Relaxed surfaces of BaZnBiAs (I4/mmm)

Miller indices refer to the conventional cell with roughly a = 4.4 Å, c = 23.2 Å. A slab's termination, or an adsorbate's site, needn't be the most stable one. Unless it was free, the lattice is the bulk crystal's, which may come from another functional.

A (101) slab (12 As, 12 Ba, 12 Bi and 12 Zn atoms), relaxed in r2SCAN:
48
Lattice="4.4401 0 0 0 23.6852 0 0 0 28.8843" pbc="T T F"
Bi 0 0.053 7.553
As 2.22 5.088 8.963
As 0 16.926 8.96
Ba 0 20.626 9.536
Zn 0 5.958 9.608
Zn 2.22 17.842 9.56
Bi 2.22 23.492 9.585
Ba 2.22 8.725 9.661
Bi 0 11.697 9.787
Ba 0 2.637 10.252
Ba 2.22 14.652 10.508
Zn 2.22 5.702 11.409
Zn 0 17.616 11.393
As 0 7.294 11.713
As 2.22 19.138 11.702
Bi 2.22 11.404 11.91
Bi 0 23.179 12.213
As 2.22 3.895 13.098
As 0 15.756 13.097
Zn 0 5.303 13.376
Zn 2.22 17.182 13.374
Ba 2.22 8.195 14.05
Ba 0 20.06 14.04
Bi 2.22 22.893 14.29
Bi 0 10.97 14.594
Ba 0 1.983 14.834
Ba 2.22 13.803 14.844
Zn 2.22 4.875 15.508
Zn 0 16.681 15.51
As 0 6.283 15.786
As 2.22 18.107 15.787
Bi 2.22 10.684 16.671
Bi 0 22.459 16.974
As 2.22 2.884 17.172
As 0 14.725 17.182
Zn 0 4.476 17.475
Zn 2.22 16.247 17.491
Ba 0 19.212 18.376
Ba 2.22 7.541 18.632
Bi 2.22 22.166 19.097
Ba 0 1.453 19.224
Zn 2.22 4.22 19.276
Bi 0 10.371 19.299
Ba 2.22 13.237 19.348
Zn 0 16.021 19.324
As 0 5.09 19.921
As 2.22 16.937 19.924
Bi 2.22 10.125 21.331

A (101) slab (6 As, 6 Ba, 6 Bi and 6 Zn atoms), relaxed in r2SCAN with the first 8 atoms held:
24
Lattice="4.4401 0 0 -2.2201 11.8426 0 0 0 28.0538" pbc="T T F"
Bi 2.22 11.426 12.261
As 2.22 3.935 13.092
Zn 0 5.297 13.352
Ba 2.22 8.132 13.893
Bi 0 11.01 14.442
Ba 0 2.046 14.991
Zn 2.22 4.881 15.532
As 0 6.243 15.792
Bi 0 0.108 7.629
As 2.22 5.044 8.906
Zn 0 5.955 9.503
Ba 2.22 8.783 9.536
Bi 0 11.648 9.658
Ba 0 2.687 10.316
Zn 2.22 5.716 11.324
As 0 7.261 11.638
Bi 2.22 10.662 17.025
As 2.22 2.948 17.284
Zn 0 4.478 17.575
Ba 2.22 7.423 18.362
Bi 0 10.349 19.165
Ba 0 1.464 19.318
Zn 2.22 4.259 19.426
As 0 5.159 20.008

A (103) slab (6 As, 6 Ba, 6 Bi and 6 Zn atoms), relaxed in r2SCAN with the first 8 atoms held:
24
Lattice="4.4401 0 0 -2.2201 13.4044 0 0 0 26.8891" pbc="T T F"
Bi 2.22 12.301 11.753
Ba 2.22 8.655 12.224
Zn 2.22 5.048 12.717
As 0 6.251 13.405
Bi 0 11.198 13.68
As 2.22 2.741 13.954
Zn 0 3.944 14.643
Ba 0 0.337 15.136
Bi 0 0.814 7.527
Ba 2.22 10.677 8.491
Zn 2.22 7.075 9.227
As 0 8.298 9.447
Bi 0 13.39 9.395
As 2.22 4.825 10.178
Zn 0 6.037 10.802
Ba 0 2.49 11.037
Bi 2.22 10.076 16.029
Ba 2.22 6.523 16.136
Zn 2.22 3.037 16.522
As 0 4.256 17.192
As 2.22 0.792 17.963
Bi 0 9.111 17.961
Zn 0 2.018 18.117
Ba 2.22 11.928 18.908

A (105) slab (8 As, 8 Ba, 8 Bi and 8 Zn atoms), relaxed in r2SCAN with the first 14 atoms held:
32
Lattice="4.4401 0 0 -2.2201 16.0791 0 0 0 27.8461" pbc="T T F"
Ba 2.22 4.763 11.499
As 0 14.686 11.761
Bi 2.22 8.416 11.915
As 0 2.146 12.069
Ba 2.22 12.068 12.332
Zn 2.22 15.689 12.718
Bi 0 6.883 13.522
Zn 0 14.156 14.325
Ba 2.22 1.698 14.711
As 0 11.621 14.974
Bi 2.22 5.351 15.128
As 2.22 15.159 15.282
Ba 2.22 9.003 15.544
Zn 2.22 12.624 15.931
Zn 2.22 3.944 8.195
Bi 2.22 11.491 8.278
Ba 2.22 7.807 8.459
As 2.22 1.479 8.578
As 0 5.076 8.684
Ba 2.22 15.134 9.239
Zn 0 2.557 9.458
Bi 0 10.253 9.995
Zn 2.22 1.156 11.126
Bi 0 3.851 16.704
Zn 0 11.194 17.574
Ba 0 14.734 18.005
As 0 8.637 18.327
As 2.22 12.215 18.456
Ba 2.22 6.057 18.599
Zn 2.22 9.785 18.824
Bi 2.22 2.332 18.87
Bi 0 0.759 20.14
